Relaxed point defects in HgZn7Mg24O32 (P4/mmm)

Each is one defect in a periodic cell, named by the atoms that it adds and removes. Nearby atoms may have rearranged, and its site needn't be the most stable one. Unless it was free, the lattice is the bulk crystal's, which may come from another functional.

One interstitial Hg atom (Hg3Mg48O64Zn14, charge +2), loosely relaxed in r2SCAN:
129
Lattice="6.0001 6.0001 0 -6.0001 6.0001 0 0 0 17.0528" pbc="T T T"
O 1.557 4.423 0.005
O 4.391 4.409 0.003
O 1.556 7.575 0.002
O 4.392 7.59 0
Mg -1.554 4.19 1.816
Mg -1.558 7.814 1.811
O -2.999 6.001 1.933
O -0.023 2.992 2.022
O -0.024 9.005 2.02
Mg 1.469 1.553 2.12
O 2.968 5.999 2.105
Mg 1.469 10.444 2.117
Mg 1.511 4.463 2.175
Mg 4.456 4.523 2.167
Mg 1.51 7.535 2.176
Mg 4.455 7.476 2.161
O 2.984 8.974 2.249
O 2.981 3.023 2.257
O 5.985 6.001 2.341
O -0.019 5.997 2.409
Zn -1.727 6.006 3.341
O 1.358 1.736 4.193
O 1.363 10.256 4.179
Zn -0.07 3.045 4.337
Mg 2.971 3.042 4.333
O 1.519 4.5 4.349
O 4.45 4.496 4.331
Zn 2.997 5.999 4.323
Mg 5.79 6.006 4.319
O 1.521 7.496 4.348
O 4.448 7.508 4.329
Zn -0.07 8.958 4.35
Mg 2.97 8.956 4.329
O -1.488 4.438 4.411
O -1.487 7.565 4.418
Mg 0.282 5.999 4.508
Hg -3.6 5.991 4.782
O 2.966 2.975 6.43
O -5.947 6.001 6.367
O 2.962 9.025 6.43
O -0.032 3.011 6.53
Mg 1.513 4.487 6.517
Mg 4.472 4.484 6.479
O 0.021 5.999 6.461
O 3.004 5.998 6.486
Mg 1.513 7.51 6.517
Mg 4.467 7.517 6.478
O -0.028 8.989 6.533
Mg 1.418 1.616 6.646
Mg -1.494 4.487 6.551
Mg -1.494 7.51 6.553
Mg 1.421 10.386 6.656
O -2.908 5.996 6.751
O 1.463 1.503 8.626
Mg -0.03 3.015 8.626
Zn 2.993 3.006 8.632
O -1.508 4.483 8.616
O 1.494 4.495 8.573
O 4.491 4.504 8.555
Zn -0.011 5.997 8.617
Mg 2.991 6 8.575
Zn 5.962 6 8.631
O -1.507 7.514 8.616
O 1.492 7.504 8.573
O 4.491 7.495 8.554
Mg -0.032 8.983 8.629
Zn 2.995 8.989 8.632
O 1.463 10.494 8.631
Mg -3.009 6 8.69
O -0.015 2.997 10.648
O 2.99 5.999 10.619
Mg 1.479 1.506 10.696
O 2.988 3.004 10.708
Mg -1.507 4.491 10.692
Mg 1.493 4.501 10.671
Mg 4.482 4.503 10.675
O -3.012 6 10.669
O -0.008 6 10.7
O 5.978 6 10.707
Mg -1.507 7.508 10.693
Mg 1.493 7.498 10.671
Mg 4.482 7.496 10.675
O -0.016 9.001 10.651
O 2.989 8.995 10.708
Mg 1.479 10.492 10.697
Zn -0.024 2.995 12.749
Mg 2.984 3.007 12.746
O 1.488 4.497 12.75
Mg -0.009 5.999 12.719
Zn 2.975 5.999 12.742
Mg 5.979 5.999 12.722
Mg 2.985 8.991 12.745
O 1.483 1.51 12.757
O -1.519 4.492 12.757
O 4.472 4.505 12.756
Zn -3.024 5.999 12.751
O -1.52 7.506 12.757
O 1.489 7.501 12.75
O 4.472 7.493 12.756
Zn -0.024 9.002 12.75
O 1.482 10.488 12.757
O -0.009 5.999 14.707
O 5.986 5.999 14.711
Mg 1.494 1.508 14.809
O 2.982 3.012 14.787
Mg -1.514 4.485 14.81
Mg 1.494 4.504 14.814
Mg 4.474 4.502 14.824
Mg -1.514 7.512 14.81
Mg 1.495 7.495 14.815
Mg 4.474 7.497 14.824
O 2.983 8.987 14.786
Mg 1.494 10.49 14.81
O -0.004 2.99 14.922
O -3.022 5.999 14.903
O -0.005 9.009 14.923
O 2.985 5.999 14.954
Zn 2.96 3.04 16.865
O -1.601 4.39 16.925
Mg -3.034 5.999 16.93
O -1.603 7.608 16.923
Zn 2.961 8.959 16.867
Mg 0.026 2.965 16.958
O -4.408 4.408 17.021
Hg -0.02 5.999 17.033
Mg 2.98 5.999 17.033
Hg 5.979 5.999 17.026
O -4.407 7.591 17.022
Mg 0.025 9.034 16.958

One interstitial Hg atom (Hg3Mg48O64Zn14, charge +1, atomic moments summing to 0.9 μB), loosely relaxed in r2SCAN:
129
Lattice="6.0001 6.0001 0 -6.0001 6.0001 0 0 0 17.0528" pbc="T T T"
Hg -0.028 6 0.004
Mg -1.558 4.205 1.807
O -2.948 6 1.845
Mg -1.56 7.795 1.801
O -0.026 2.992 1.966
O -0.027 9.005 1.964
Mg 1.475 1.548 2.143
O 2.97 5.999 2.072
Mg 1.474 10.449 2.141
O 2.983 3.024 2.238
Mg 1.506 4.465 2.184
Mg 4.458 4.519 2.172
Mg 1.505 7.533 2.184
Mg 4.457 7.479 2.17
O 2.983 8.974 2.235
O 5.985 6 2.334
O -0.02 5.998 2.413
Zn -1.756 6.003 3.359
O 1.302 1.801 4.197
O 1.301 10.194 4.19
Mg 2.968 3.025 4.335
O 4.437 4.507 4.334
Zn 3.009 5.998 4.347
Mg 5.815 6 4.325
O 4.436 7.492 4.333
Mg 2.967 8.973 4.334
Zn -0.073 3.053 4.36
O -1.422 4.403 4.405
O 1.551 4.526 4.358
O 1.551 7.471 4.358
O -1.423 7.597 4.41
Zn -0.074 8.946 4.364
Mg 0.281 5.998 4.509
Hg -3.592 5.995 4.752
O -5.973 5.999 6.397
O 2.969 9.018 6.45
O 2.97 2.981 6.451
Mg -1.511 4.499 6.546
Mg 1.512 4.485 6.516
Mg 4.474 4.485 6.481
O 0.018 5.999 6.475
O 3.003 5.999 6.53
Mg -1.511 7.498 6.547
Mg 1.512 7.513 6.516
Mg 4.473 7.515 6.48
Mg 1.432 1.593 6.632
O -0.029 3.01 6.572
O -0.028 8.988 6.573
Mg 1.431 10.406 6.637
O -2.934 5.999 6.819
O 1.459 1.508 8.642
Mg -0.031 3.014 8.624
Zn 2.991 3.005 8.624
O -1.507 4.48 8.639
O 1.492 4.498 8.59
O 4.487 4.504 8.577
Zn -0.02 5.998 8.608
Mg 2.99 6 8.581
Zn 5.962 6 8.621
O -1.506 7.518 8.639
O 1.491 7.501 8.59
O 4.487 7.495 8.577
Mg -0.032 8.985 8.625
Zn 2.992 8.993 8.625
O 1.459 10.49 8.643
Mg -3.013 5.999 8.715
O 2.989 5.999 10.629
Mg 1.477 1.511 10.696
O -0.016 2.999 10.655
O 2.988 3.005 10.713
Mg -1.506 4.49 10.698
Mg 1.492 4.502 10.673
Mg 4.482 4.503 10.677
O -3.015 5.999 10.686
O -0.008 5.999 10.704
O 5.98 6 10.712
Mg -1.506 7.509 10.697
Mg 1.492 7.496 10.673
Mg 4.482 7.496 10.677
O -0.016 9 10.656
O 2.988 8.994 10.713
Mg 1.477 10.488 10.697
Mg 2.984 3.009 12.748
O 1.487 4.497 12.748
Mg -0.009 5.999 12.722
Zn 2.975 5.999 12.748
Mg 5.978 5.999 12.726
O 1.487 7.501 12.748
Mg 2.984 8.99 12.747
O 1.482 1.51 12.753
Zn -0.024 2.995 12.752
O -1.518 4.492 12.756
O 4.472 4.505 12.754
Zn -3.025 5.999 12.756
O -1.519 7.506 12.755
O 4.472 7.493 12.754
Zn -0.024 9.003 12.752
O 1.482 10.488 12.753
O -0.01 5.999 14.704
O 5.986 6 14.709
Mg 1.492 1.509 14.811
O 2.982 3.013 14.774
Mg -1.512 4.483 14.811
Mg 1.493 4.505 14.822
Mg 4.474 4.503 14.83
Mg -1.512 7.515 14.81
Mg 1.493 7.494 14.822
Mg 4.474 7.497 14.831
O 2.982 8.987 14.773
Mg 1.493 10.49 14.811
O -0.005 2.989 14.903
O -3.019 5.999 14.881
O 2.984 5.999 14.933
O -0.005 9.01 14.903
Mg 0.025 2.963 16.949
Zn 2.958 3.041 16.873
O -1.596 4.381 16.897
Mg -3.031 5.999 16.902
O -1.596 7.617 16.894
Mg 0.025 9.036 16.948
Zn 2.958 8.959 16.875
O -4.407 4.409 16.986
O 1.555 4.429 17.02
O 4.389 4.415 17.02
Mg 2.979 5.999 17.027
Hg 5.987 6 17.044
O -4.407 7.59 16.986
O 1.555 7.569 17.019
O 4.389 7.584 17.019

One interstitial Zn atom (Hg2Mg48O64Zn15, charge +2), loosely relaxed in r2SCAN:
129
Lattice="6.0001 6.0001 0 -6.0001 6.0001 0 0 0 17.0528" pbc="T T T"
O -1.576 1.578 0.014
O -1.57 4.395 0.001
Hg -5.974 6.023 0.002
Hg -0.029 6.022 0.002
Mg 3 6.04 0.043
O 1.573 7.576 0.014
O 1.568 10.395 0.002
O 1.572 4.419 0.119
O -1.573 10.421 0.122
Zn -3.002 7.914 1.002
O -3 6.131 2.001
O 0.008 2.951 2.132
O -0.009 8.951 2.133
Mg -1.497 4.455 2.214
O 2.999 6.006 2.157
Mg 1.548 7.51 2.226
Mg 4.451 7.51 2.226
Mg 1.495 10.455 2.215
O -3.001 3.022 2.268
Mg 1.51 4.483 2.256
Mg -1.511 10.484 2.257
O 0.015 5.957 2.395
O -0.016 11.958 2.395
O 2.999 3.014 2.464
Mg 1.269 1.443 2.557
Mg -1.271 7.442 2.556
O -4.484 4.502 4.32
O -1.516 4.501 4.319
O 1.498 7.497 4.331
O 4.501 7.497 4.331
Zn -0.043 3.01 4.437
O 1.491 4.463 4.367
Mg 0.043 5.946 4.436
Zn 2.999 5.983 4.372
Zn 0.042 9.011 4.435
Mg 2.999 8.994 4.353
O -1.493 10.463 4.367
Mg -0.045 11.946 4.436
Zn -3 5.959 4.468
O -4.499 7.461 4.452
O -1.502 7.462 4.452
Mg -3.001 8.995 4.457
O 0.007 5.98 6.433
O -3.001 8.993 6.449
O 2.999 8.996 6.396
O -0.009 11.98 6.433
O -0.012 2.995 6.489
Mg -1.509 4.486 6.488
Mg 1.503 4.492 6.489
O -3.001 5.98 6.509
O 2.999 5.994 6.467
Mg -4.512 7.485 6.504
Mg -1.49 7.486 6.504
Mg 1.51 7.495 6.466
Mg 4.488 7.495 6.466
O 0.01 8.995 6.489
Mg -1.504 10.492 6.489
Mg 1.507 10.487 6.488
Mg -0.009 2.993 8.547
O -1.507 4.486 8.544
O 1.499 4.494 8.539
Mg 2.999 6 8.54
O -4.51 7.487 8.543
O -1.493 7.487 8.543
O 1.503 7.494 8.531
O 4.495 7.495 8.531
Mg 0.007 8.993 8.548
O -1.502 10.494 8.539
O 1.505 10.486 8.544
Mg -3.001 5.986 8.554
Zn 0.004 5.985 8.555
Zn -3.002 8.988 8.554
Zn 2.999 8.984 8.553
Zn -0.007 11.985 8.555
O -0.005 2.995 10.589
Mg -1.505 4.49 10.615
Mg 1.495 4.504 10.598
Mg 4.504 4.504 10.598
O -3.001 5.994 10.595
O 3 6.005 10.584
Mg -4.504 7.494 10.604
Mg -1.497 7.494 10.604
Mg 1.505 7.501 10.608
Mg 4.494 7.501 10.609
O -3.001 8.997 10.635
O 0.004 8.995 10.59
Mg 1.504 10.49 10.615
O 0 0.001 10.652
O -0.001 6.001 10.652
O 2.999 8.992 10.668
Mg 2.999 3.006 12.625
Mg 0.008 0.012 12.659
O 1.5 1.504 12.696
Zn -0.015 2.989 12.668
O -1.499 4.485 12.714
O 1.497 4.514 12.67
O 4.502 4.515 12.67
Zn -3.001 5.979 12.675
Mg -0.009 6.012 12.659
Zn 2.999 6.022 12.662
O -1.501 7.503 12.696
O 1.509 7.498 12.735
O 4.489 7.498 12.735
Zn 0.013 8.988 12.668
Mg 3 8.991 12.704
O 1.497 10.485 12.714
O 2.999 3.026 14.606
O 0.005 0.012 14.685
Mg 1.492 1.5 14.738
Mg 1.428 4.56 14.658
O -0.007 6.012 14.684
Mg -1.493 7.501 14.738
Mg -1.429 10.561 14.657
Mg -1.512 1.514 14.823
Mg -1.5 4.465 14.769
Mg 1.511 7.514 14.824
O 2.999 8.987 14.799
Mg 1.499 10.465 14.769
O 0.009 3.029 14.911
O -3.001 5.96 14.865
O -0.01 9.03 14.911
O 3 5.952 14.975
Zn 3.002 3.42 16.41
O 1.604 1.645 16.813
O -1.606 7.647 16.813
Mg -3.002 5.786 16.858
Mg 0.009 3.01 17.033
Mg -0.01 9.01 17.033
Zn 2.999 8.972 17.014

One interstitial Zn atom (Hg2Mg48O64Zn15, charge +1, atomic moments summing to 0.8 μB), loosely relaxed in r2SCAN:
129
Lattice="6.0001 6.0001 0 -6.0001 6.0001 0 0 0 17.0528" pbc="T T T"
O -1.595 1.598 0.009
Hg -5.958 6.037 0.019
Hg -0.043 6.037 0.02
Mg 3 6.038 0.034
O 1.593 7.598 0.009
O 1.576 4.421 0.106
O -1.577 10.421 0.107
Zn -3.002 7.93 1.012
O -3.001 6.132 2.032
O 0.005 2.95 2.153
Mg -1.494 4.457 2.208
Mg 1.51 4.482 2.248
O 2.999 6.005 2.17
Mg 1.548 7.506 2.217
Mg 4.451 7.506 2.217
O -0.007 8.95 2.153
Mg -1.512 10.482 2.248
Mg 1.492 10.457 2.209
O -3.001 3.023 2.312
O 2.999 3.017 2.494
O 0.028 5.945 2.46
O -0.03 11.945 2.46
Mg 1.261 1.425 2.556
Mg -1.263 7.426 2.555
O -4.483 4.499 4.345
O -1.518 4.499 4.345
Zn -0.044 3.01 4.421
O 1.495 4.459 4.393
Zn 2.999 5.977 4.365
O 1.503 7.496 4.353
O 4.495 7.496 4.353
Zn 0.043 9.011 4.421
Mg 3 8.992 4.36
O -1.497 10.459 4.393
Mg 0.048 5.943 4.451
Zn -3 5.959 4.461
O -4.502 7.462 4.464
O -1.499 7.463 4.464
Mg -3.001 8.993 4.465
Mg -0.049 11.943 4.451
O 0.007 5.981 6.447
O 2.999 8.995 6.411
O -0.009 11.981 6.447
O -0.012 2.994 6.496
Mg -1.509 4.486 6.484
Mg 1.504 4.49 6.491
O -3.001 5.982 6.517
O 2.999 5.993 6.481
Mg -4.512 7.485 6.505
Mg -1.489 7.486 6.505
Mg 1.511 7.495 6.465
Mg 4.487 7.495 6.465
O -3.001 8.99 6.463
O 0.01 8.994 6.496
Mg -1.505 10.49 6.491
Mg 1.507 10.486 6.484
Mg -0.009 2.993 8.547
O -1.506 4.486 8.543
O 1.499 4.493 8.541
Mg 2.999 5.999 8.541
O -4.51 7.487 8.545
O -1.493 7.488 8.545
O 1.502 7.494 8.533
O 4.496 7.495 8.533
Mg 0.007 8.993 8.547
O -1.502 10.493 8.541
O 1.504 10.486 8.543
Mg -3.001 5.986 8.554
Zn 0.004 5.985 8.554
Zn -3.002 8.987 8.557
Zn 2.999 8.984 8.552
Zn -0.007 11.985 8.554
O 0 0.001 10.64
Mg 1.496 1.495 10.605
O -0.004 2.996 10.583
Mg -1.505 4.49 10.614
Mg 1.495 4.504 10.6
Mg 4.504 4.504 10.6
O -3.001 5.994 10.585
O -0.001 6.001 10.64
O 2.999 6.004 10.577
Mg -1.498 7.495 10.605
Mg 1.505 7.502 10.611
Mg 4.493 7.502 10.611
O -3.001 8.998 10.63
O 0.003 8.996 10.582
Mg 1.504 10.49 10.614
O 2.999 8.993 10.656
Mg 0.007 0.012 12.646
Mg 2.999 3.008 12.624
Mg -0.008 6.012 12.646
O 1.501 1.505 12.68
Zn -0.016 2.99 12.676
O -1.501 4.487 12.695
O 1.497 4.514 12.657
O 4.501 4.514 12.657
Zn -3.001 5.979 12.678
Zn 2.999 6.022 12.672
O -1.503 7.504 12.68
O 1.509 7.5 12.714
O 4.489 7.5 12.714
Zn 0.014 8.99 12.676
Mg 2.999 8.991 12.7
O 1.499 10.486 12.695
O 0.003 0.011 14.633
O 2.999 3.034 14.579
O -0.004 6.012 14.633
Mg 1.487 1.497 14.739
Mg 1.427 4.564 14.669
Mg -1.488 7.497 14.739
Mg -1.428 10.565 14.668
Mg -1.509 1.512 14.832
Mg -1.498 4.47 14.774
O -3.001 5.959 14.846
Mg 1.508 7.512 14.832
O 2.999 8.987 14.752
Mg 1.497 10.469 14.774
O 0.004 3.029 14.883
O 3 5.962 14.943
O -0.006 9.03 14.884
Zn 3 3.391 16.401
O 1.618 1.67 16.796
O -1.62 7.67 16.796
Mg -3.001 5.788 16.855
Mg 0.01 3.011 17.027
O -1.587 4.368 17.048
Mg -0.012 9.011 17.027
Zn 2.999 8.975 17.007
O 1.585 10.368 17.048

O in place of one Mg atom (Hg2Mg47O65Zn14, charge -2), loosely relaxed in r2SCAN:
128
Lattice="6.0001 6.0001 0 -6.0001 6.0001 0 0 0 17.0528" pbc="T T T"
O -1.784 4.525 0.041
Mg -2.996 6.017 0.005
Mg 2.971 5.965 0.002
O -4.255 7.481 0.019
O -1.524 7.592 0
Mg -0.004 8.981 0
O -1.525 10.449 0.003
O 1.527 10.389 0.002
O 4.111 7.504 0.423
Mg 1.475 1.56 2.121
Mg -1.512 4.438 2.148
Mg 1.482 4.445 2.147
O -0.007 9.004 2.137
Mg -4.495 4.496 2.194
Mg 4.484 4.504 2.184
O -3.013 6.009 2.161
O 2.972 5.98 2.185
Mg -1.509 7.502 2.168
Mg 1.513 7.505 2.179
Mg -1.477 1.556 2.336
O -0.002 3.011 2.337
O -2.992 9.002 2.274
O 2.96 9.022 2.347
O -0.007 6.01 2.36
O 5.994 5.999 2.371
Mg -3.019 3.019 4.344
Zn 0.012 3.026 4.338
Mg 2.997 3 4.307
Zn -3.004 6.015 4.268
Mg -0.007 5.999 4.337
Zn 2.974 5.99 4.294
O -1.5 7.517 4.336
Zn -0.007 9.001 4.288
O -1.501 10.495 4.341
O -1.529 4.523 4.366
O 1.516 4.511 4.365
Mg -5.988 6.002 4.353
O -4.483 7.496 4.359
O 1.487 7.512 4.353
O 4.472 7.486 4.386
O 1.485 10.502 4.357
O 0.002 0.002 6.407
O -3.004 3.005 6.407
Mg -4.501 4.504 6.427
Mg -1.507 4.512 6.425
Mg 1.509 4.506 6.428
O 0.001 6.004 6.401
Mg -4.487 7.501 6.423
Mg -1.5 7.505 6.416
Mg 1.496 7.503 6.424
Mg 4.495 7.499 6.432
O -2.995 9.003 6.396
Mg -1.499 10.498 6.419
O 0.002 3.004 6.468
O -2.999 6.006 6.48
O 3 6.001 6.481
O -0.001 9.003 6.476
O -1.491 1.506 8.522
O 1.505 1.509 8.52
Zn -3.001 3.004 8.518
Mg 0.007 3.003 8.524
O -4.496 4.502 8.52
O -1.489 4.5 8.52
O 1.503 4.498 8.521
Zn -5.99 6 8.519
Mg -2.992 6.004 8.52
Zn 0.005 6.008 8.521
Mg 3.004 6.001 8.519
O -1.492 7.501 8.52
O 1.503 7.501 8.521
Zn -2.982 9.001 8.517
Mg 0.003 9.001 8.523
O -1.493 10.504 8.52
O -2.996 3 10.633
O 0.011 3.001 10.584
Mg -4.488 4.499 10.618
Mg -1.506 4.514 10.617
Mg 1.525 4.512 10.613
O -5.99 5.997 10.637
O -2.989 6 10.557
O 0.008 6.002 10.643
O 3.01 6.002 10.554
Mg -4.47 7.49 10.615
Mg -1.492 7.5 10.629
Mg 1.505 7.501 10.625
Mg 4.496 7.493 10.61
O -2.988 9 10.64
O 0.009 8.999 10.57
Mg -1.492 10.493 10.624
Mg -3 3.019 12.71
Zn 0.047 3.018 12.661
O -4.487 4.487 12.694
O -1.515 4.513 12.678
O 1.565 4.537 12.674
Mg -5.961 5.991 12.685
Mg 0.008 5.991 12.713
Zn 3.012 5.991 12.745
O -4.445 7.472 12.671
O -1.475 7.514 12.714
O 1.518 7.507 12.709
O 4.482 7.481 12.656
Mg -2.985 8.993 12.735
O -1.48 10.487 12.705
Zn -2.968 6.002 12.8
Zn 0.02 8.994 12.759
O 0.088 3.056 14.61
Mg -1.455 1.534 14.678
O -5.978 5.98 14.654
O 0.026 6.011 14.693
O 2.99 9 14.749
O -2.966 9.005 14.774
Mg 1.481 1.569 14.929
Mg -1.458 4.396 14.946
Mg -4.482 4.5 14.857
Mg 1.528 4.466 14.885
O -2.991 5.995 14.914
O 3.053 6.035 14.926
Mg -1.497 7.493 14.884
Mg 1.518 7.507 14.88
O 0.008 9.004 14.913
Mg -1.488 10.498 14.865
O -0.929 2.105 16.451
Hg 0.022 0.097 17.047
O 1.743 4.472 17.036
O 1.516 7.557 17.038
Zn -3.005 8.985 17.048
Zn 2.953 9.029 17.037
Hg -0.002 5.77 17.05

O in place of one Hg atom (HgMg48O65Zn14, charge -2), loosely relaxed in r2SCAN:
128
Lattice="6.0001 6.0001 0 -6.0001 6.0001 0 0 0 17.0528" pbc="T T T"
O 1.594 4.405 0.02
O -1.596 7.59 0.022
O 1.551 7.555 0
O -1.522 10.476 0.005
Zn 3.101 3.1 0.063
O -5.019 6.977 0.52
Mg 4.541 4.541 2.113
O 2.987 5.988 2.119
Mg 4.55 7.448 2.075
O -0.014 8.988 2.12
Mg 1.444 10.552 2.072
O -0.015 3.017 2.162
Mg -1.534 4.465 2.161
Mg 1.496 4.481 2.17
O -2.982 5.982 2.165
Mg -1.521 7.495 2.17
Mg 1.518 7.519 2.157
O 2.97 2.971 2.264
Mg -4.545 7.453 2.335
O 2.992 8.99 2.273
O -0.002 6.001 2.367
O 5.956 5.958 2.421
Zn -0.041 2.997 4.295
Mg 3.003 3.003 4.309
O -1.51 4.488 4.344
O 1.498 4.486 4.332
O 4.471 4.474 4.346
Zn -3.003 5.959 4.294
Mg -0.004 5.996 4.334
Zn 3.003 5.997 4.254
O -1.514 7.5 4.332
O 1.496 7.497 4.327
O 4.481 7.496 4.35
Zn -0.004 9.005 4.254
Mg 2.989 8.99 4.289
O 1.498 1.499 4.368
Mg 5.969 5.969 4.356
O 1.495 10.481 4.35
Mg 1.493 1.494 6.424
O 2.991 2.992 6.402
Mg -1.512 4.489 6.421
Mg 1.496 4.494 6.413
Mg 4.486 4.487 6.42
O -0.007 5.993 6.394
O 5.988 5.989 6.407
Mg -1.507 7.497 6.413
Mg 1.495 7.496 6.41
Mg 4.484 7.495 6.419
O 2.991 8.992 6.401
Mg 1.494 10.485 6.419
O -0.008 2.996 6.474
O -3.006 5.993 6.473
O 2.99 5.993 6.47
O -0.008 8.99 6.469
O 1.484 1.485 8.525
Mg -0.012 2.992 8.526
Zn 2.982 2.984 8.523
O -1.516 4.486 8.524
O 1.486 4.491 8.523
O 4.483 4.484 8.522
Mg -3.009 5.99 8.526
Zn -0.017 5.985 8.522
Mg 2.986 5.992 8.524
Zn 5.98 5.982 8.525
O -1.51 7.488 8.522
O 1.483 7.484 8.523
O 4.488 7.492 8.525
Mg -0.009 8.988 8.523
Zn 2.98 8.981 8.527
O 1.49 10.49 8.525
Mg 1.491 1.492 10.629
O -0.011 2.993 10.577
O 2.992 2.993 10.641
Mg -1.513 4.488 10.628
Mg 1.493 4.493 10.633
Mg 4.49 4.492 10.627
O -3.008 5.99 10.577
O -0.01 5.991 10.648
O 2.988 5.992 10.575
O 5.989 5.99 10.641
Mg -1.508 7.494 10.632
Mg 1.492 7.493 10.638
Mg 4.484 7.491 10.636
O -0.009 8.989 10.574
Mg 1.49 10.485 10.636
O 2.989 8.99 10.651
O 1.495 1.496 12.678
Mg 3.011 3.011 12.724
O -1.515 4.485 12.701
O 1.49 4.486 12.708
O 4.491 4.492 12.697
Mg -0.008 5.993 12.715
Mg 5.971 5.972 12.712
O -1.515 7.491 12.706
O 1.492 7.492 12.718
O 4.476 7.486 12.71
O 1.485 10.477 12.71
Zn -0.041 2.997 12.757
Zn -3.003 5.959 12.757
Zn 2.992 5.982 12.79
Zn -0.02 8.993 12.789
Mg 2.984 8.985 12.756
Mg 1.454 1.454 14.703
O 3.023 3.024 14.72
O -0.009 5.995 14.684
O 5.997 5.998 14.687
O 2.983 8.985 14.766
O -0.03 3.011 14.881
Mg -1.536 4.466 14.88
Mg 1.522 4.454 14.889
O -2.993 5.97 14.88
O 2.99 5.99 14.931
Mg -1.549 7.521 14.889
Mg 1.509 7.507 14.885
O -0.009 8.986 14.929
Mg -1.459 10.538 14.948
Mg 4.527 7.463 14.954
Mg 1.459 10.527 14.956
O 1.768 1.77 16.57
Mg 0.005 2.824 17.05
Mg -3.171 6.003 17.05
Hg -0.021 5.973 17.043
Mg 3.106 6.013 17.049
O 4.381 7.587 17.035
Zn 2.986 8.986 17.037
Mg 0.012 9.103 17.049
O 1.585 10.379 17.037
O -1.598 4.419 17.051

O in place of one Hg atom (HgMg48O65Zn14, charge -4), loosely relaxed in r2SCAN:
128
Lattice="6.0001 6.0001 0 -6.0001 6.0001 0 0 0 17.0528" pbc="T T T"
O 1.638 4.439 0.004
Mg -3.465 6.125 0.037
O -1.458 7.638 0.02
Zn -3.004 3.01 0.095
O -5.221 6.756 0.975
Mg -1.056 1.15 1.816
Mg -4.747 4.772 1.916
Mg -1.594 4.447 2.102
Mg 1.465 4.502 2.149
O 2.972 5.981 2.094
Mg -1.474 7.463 2.148
Mg 1.548 7.551 2.14
O -0.036 8.941 2.117
Mg -1.588 10.393 2.09
O -0.016 3.043 2.167
O -2.958 6.031 2.234
O 2.89 9.092 2.246
O 2.99 2.997 2.32
O 0.009 5.999 2.369
Mg -4.382 7.564 2.405
O -0.313 11.615 2.714
Zn -0.074 2.989 4.247
Zn 3.07 6.003 4.194
Mg 2.976 8.99 4.246
Zn -0.004 9.07 4.209
Zn -3.01 5.935 4.29
Mg 0.003 6.001 4.326
O 1.507 7.494 4.338
O 1.482 1.498 4.409
Mg 2.998 3.001 4.376
O -1.518 4.482 4.37
O 1.487 4.486 4.352
O -1.507 7.496 4.367
O 4.393 4.408 4.547
Mg 5.947 5.948 4.494
O 4.477 7.507 4.456
O 1.5 10.478 4.485
Mg 1.485 1.497 6.449
Mg -1.517 4.482 6.418
Mg 1.491 4.503 6.408
O -0.011 5.992 6.406
Mg -1.5 7.497 6.415
Mg 1.498 7.498 6.397
O -0.012 3.001 6.507
O 2.961 2.966 6.468
Mg 4.462 4.47 6.498
O -3.004 5.995 6.506
O 2.973 5.996 6.528
O 5.986 5.995 6.493
Mg 4.461 7.505 6.457
O -0.008 8.977 6.529
O 2.989 8.99 6.451
Mg 1.498 10.465 6.47
O 1.488 1.492 8.544
Mg -0.013 3.003 8.528
Zn 2.973 2.989 8.535
O -1.51 4.498 8.533
O 1.479 4.501 8.536
Mg -3.004 5.994 8.531
Zn -0.013 5.996 8.508
Mg 2.973 6.003 8.537
Zn 5.981 5.999 8.548
O -1.51 7.486 8.538
O 1.483 7.49 8.544
Mg -0.005 8.979 8.537
Zn 2.979 8.986 8.536
O 4.483 4.49 8.551
O 4.485 7.503 8.551
O 1.495 10.495 8.552
O -0.001 0.007 10.626
Mg 1.491 1.506 10.614
O -0.008 3.002 10.56
O 2.996 3.004 10.62
Mg -1.502 4.492 10.618
Mg 1.489 4.51 10.625
Mg 4.499 4.506 10.608
O -3.004 5.995 10.57
O -0.007 5.998 10.637
O 2.989 6.003 10.565
Mg -1.494 7.499 10.621
Mg 1.492 7.496 10.643
Mg 4.484 7.502 10.635
O -0.004 8.993 10.561
O 2.992 8.996 10.641
Mg 1.49 10.484 10.631
O 1.495 1.525 12.623
O 4.523 4.538 12.614
Mg 3.043 3.047 12.67
O -1.497 4.482 12.655
O 1.497 4.512 12.667
Zn -2.977 5.965 12.717
Mg -0.007 6.002 12.72
Mg 5.976 5.983 12.69
O -1.494 7.508 12.654
O 1.5 7.495 12.695
O 4.486 7.503 12.679
Mg 2.987 8.995 12.74
O 1.481 10.479 12.664
Zn -0.027 3.028 12.762
Zn 3.002 5.988 12.807
Zn -0.027 9.001 12.804
O 3.157 3.176 14.578
Mg -4.526 7.431 14.609
O -0.002 0.012 14.657
O -2.996 5.953 14.725
O -0.001 6.004 14.675
O 2.989 8.99 14.726
O -0.028 3.014 14.847
Mg -1.496 1.505 14.915
Mg 1.547 4.428 14.895
Mg -1.559 4.482 14.941
Mg 4.571 4.573 14.941
O 2.997 6.021 14.904
Mg -1.601 7.541 14.923
Mg 1.505 7.515 14.903
O 0.008 8.996 14.887
Mg 1.483 10.509 14.92
O -4.005 7.809 16.317
O -1.594 1.596 16.959
Mg 0.305 2.388 17.018
O 4.475 4.491 17.049
O -1.833 4.598 17.031
Hg -0.051 5.876 17.043
Mg 3.066 6.03 17.031
O 1.574 7.542 17.028
Zn -2.863 9.089 16.99
Mg 0.02 9.053 17.032
O 1.507 10.366 16.955
